Relaxed crystal structures

Ta5Sb4 (I4/m), relaxed in PBE:
{"group": "I4/m", "cell": {"a": 10.356, "c": 3.571}, "sites": [["Ta", "2a", 0, 0, 0], ["Ta", "8h", 0.3134, 0.3724, 0], ["Sb", "8h", 0.0528, 0.2961, 0]]}

Ti2Ta (P-3m1), relaxed in PBE:
{"group": "P-3m1", "cell": {"a": 4.64, "c": 2.818}, "sites": [["Ta", "1a", 0, 0, 0], ["Ti", "2d", "1/3", "2/3", 0.3235]]}

Ta3Nb3Sn2 (R-3), relaxed in PBE:
{"group": "R-3", "cell": {"a": 7.518, "c": 18.446}, "sites": [["Sn", "3a", 0, 0, 0], ["Sn", "3b", 0, 0, 0.5], ["Sn", "6c", 0, 0, 0.25], ["Ta", "18f", 0.0032, 0.2498, 0.1251], ["Nb", "18f", 0.3367, 0.417, 0.0415]]}
